Relaxed crystal structures

ZrTaAs (I4/mmm), relaxed in r2SCAN:
{"group": "I4/mmm", "cell": {"a": 3.905, "c": 14.481}, "sites": [["Zr", "4e", 0, 0, 0.1727], ["Ta", "4c", 0, 0.5, 0], ["As", "4e", 0, 0, 0.3637]]}

ZrV2 (Fd-3m), relaxed in r2SCAN:
{"group": "Fd-3m", "origin": 2, "cell": {"a": 7.42}, "sites": [["Zr", "8b", 0.375, 0.375, 0.375], ["V", "16c", 0, 0, 0]]}

ZrV2 (P63/mmc), relaxed in r2SCAN:
{"group": "P6_3/mmc", "cell": {"a": 5.211, "c": 8.686}, "sites": [["Zr", "4f", "1/3", "2/3", 0.0649], ["V", "2a", 0, 0, 0], ["V", "6h", 0.8328, 0.6656, 0.25]]}

ZrV2 (P63/mmc), no spin, relaxed in r2SCAN:
{"group": "P6_3/mmc", "cell": {"a": 5.262, "c": 8.212}, "sites": [["Zr", "4f", "1/3", "2/3", 0.0632], ["V", "2a", 0, 0, 0], ["V", "6h", 0.8308, 0.6616, 0.25]]}

Zr2CuAl3 (P63/mmc), relaxed in r2SCAN:
{"group": "P6_3/mmc", "cell": {"a": 5.318, "c": 8.275}, "sites": [["Zr", "4f", "1/3", "2/3", 0.0686], ["Cu", "2a", 0, 0, 0], ["Al", "6h", 0.8315, 0.663, 0.25]]}

Zr2CuAl3 (P63/mmc), no spin, relaxed in r2SCAN:
{"group": "P6_3/mmc", "cell": {"a": 5.308, "c": 8.281}, "sites": [["Zr", "4f", "1/3", "2/3", 0.0689], ["Cu", "2a", 0, 0, 0], ["Al", "6h", 0.8314, 0.6628, 0.25]]}

Zr2AuAl3 (P63/mmc), relaxed in r2SCAN:
{"group": "P6_3/mmc", "cell": {"a": 5.371, "c": 8.458}, "sites": [["Zr", "4f", "1/3", "2/3", 0.0703], ["Au", "2a", 0, 0, 0], ["Al", "6h", 0.8283, 0.6566, 0.25]]}

ZrMnAl (Cmcm), relaxed in r2SCAN:
{"group": "Cmcm", "cell": {"a": 5.228, "b": 9.282, "c": 8.527}, "sites": [["Zr", "8f", 0, 0.3327, 0.0668], ["Al", "4a", 0, 0, 0], ["Al", "4c", 0, 0.8238, 0.25], ["Mn", "8g", 0.2542, 0.0842, 0.25]]}

Zr2V3Sb (P63/mmc), relaxed in PBE:
{"group": "P6_3/mmc", "cell": {"a": 5.342, "c": 8.739}, "sites": [["Zr", "4f", "1/3", "2/3", 0.062], ["Sb", "2a", 0, 0, 0], ["V", "6h", 0.8163, 0.6326, 0.25]]}

Zr2VCr2Al (Cmcm), relaxed in r2SCAN:
{"group": "Cmcm", "cell": {"a": 5.195, "b": 9.178, "c": 8.636}, "sites": [["Zr", "8f", 0, 0.3314, 0.0625], ["Al", "4a", 0, 0, 0], ["V", "4c", 0, 0.82, 0.25], ["Cr", "8g", 0.2592, 0.0828, 0.25]]}

Zr2V2MoSn (Cmcm), relaxed in PBE:
{"group": "Cmcm", "cell": {"a": 5.341, "b": 9.106, "c": 9.033}, "sites": [["Zr", "8f", 0, 0.3339, 0.0628], ["Sn", "4a", 0, 0, 0], ["Mo", "4c", 0, 0.8153, 0.25], ["V", "8g", 0.2661, 0.0881, 0.25]]}

Zr2AgAl3 (P63/mmc), relaxed in r2SCAN:
{"group": "P6_3/mmc", "cell": {"a": 5.401, "c": 8.476}, "sites": [["Zr", "4f", "1/3", "2/3", 0.0708], ["Ag", "2a", 0, 0, 0], ["Al", "6h", 0.828, 0.656, 0.25]]}

Zr2V3Al (P63/mmc), relaxed in r2SCAN:
{"group": "P6_3/mmc", "cell": {"a": 5.243, "c": 8.808}, "sites": [["Zr", "4f", "1/3", "2/3", 0.0587], ["Al", "2a", 0, 0, 0], ["V", "6h", 0.8247, 0.6494, 0.25]]}

Zr2BeCdAl2 (Cmcm), relaxed in PBE:
{"group": "Cmcm", "cell": {"a": 5.395, "b": 9.097, "c": 8.536}, "sites": [["Zr", "8f", 0, 0.3364, 0.0713], ["Cd", "4a", 0, 0, 0], ["Be", "4c", 0, 0.8295, 0.25], ["Al", "8g", 0.2635, 0.0992, 0.25]]}

Zr2V2MnAl (Cmcm), relaxed in r2SCAN:
{"group": "Cmcm", "cell": {"a": 5.234, "b": 9.062, "c": 8.712}, "sites": [["Zr", "8f", 0, 0.3353, 0.0617], ["Al", "4a", 0, 0, 0], ["Mn", "4c", 0, 0.8348, 0.25], ["V", "8g", 0.2604, 0.0928, 0.25]]}

Zr2Mn2InAl (Cmcm), relaxed in r2SCAN:
{"group": "Cmcm", "cell": {"a": 5.424, "b": 9.324, "c": 8.753}, "sites": [["Zr", "8f", 0, 0.3401, 0.0615], ["In", "4a", 0, 0, 0], ["Al", "4c", 0, 0.8144, 0.25], ["Mn", "8g", 0.2588, 0.0807, 0.25]]}

Zr2Mn2BeSn (Cmcm), relaxed in r2SCAN:
{"group": "Cmcm", "cell": {"a": 5.371, "b": 9.092, "c": 8.513}, "sites": [["Zr", "8f", 0, 0.3381, 0.0599], ["Sn", "4a", 0, 0, 0], ["Be", "4c", 0, 0.8146, 0.25], ["Mn", "8g", 0.2616, 0.0911, 0.25]]}

ZrReAl (Cmcm), relaxed in PBE:
{"group": "Cmcm", "cell": {"a": 5.255, "b": 9.139, "c": 8.634}, "sites": [["Zr", "8f", 0, 0.3352, 0.0651], ["Al", "4a", 0, 0, 0], ["Al", "4c", 0, 0.8295, 0.25], ["Re", "8g", 0.2543, 0.084, 0.25]]}

Zr2Mn2InGa (Cmcm), relaxed in r2SCAN:
{"group": "Cmcm", "cell": {"a": 5.403, "b": 9.283, "c": 8.769}, "sites": [["Zr", "8f", 0, 0.3401, 0.062], ["In", "4a", 0, 0, 0], ["Ga", "4c", 0, 0.8113, 0.25], ["Mn", "8g", 0.2579, 0.0795, 0.25]]}

Zr2Mn2TlAl (Cmcm), relaxed in r2SCAN:
{"group": "Cmcm", "cell": {"a": 5.439, "b": 9.361, "c": 8.767}, "sites": [["Zr", "8f", 0, 0.3403, 0.0628], ["Tl", "4a", 0, 0, 0], ["Al", "4c", 0, 0.8135, 0.25], ["Mn", "8g", 0.2603, 0.0821, 0.25]]}

Zr2Mn2TlAl (Cmcm), relaxed in PBE:
{"group": "Cmcm", "cell": {"a": 5.377, "b": 9.229, "c": 8.732}, "sites": [["Zr", "8f", 0, 0.3407, 0.0656], ["Tl", "4a", 0, 0, 0], ["Al", "4c", 0, 0.8115, 0.25], ["Mn", "8g", 0.2615, 0.0801, 0.25]]}
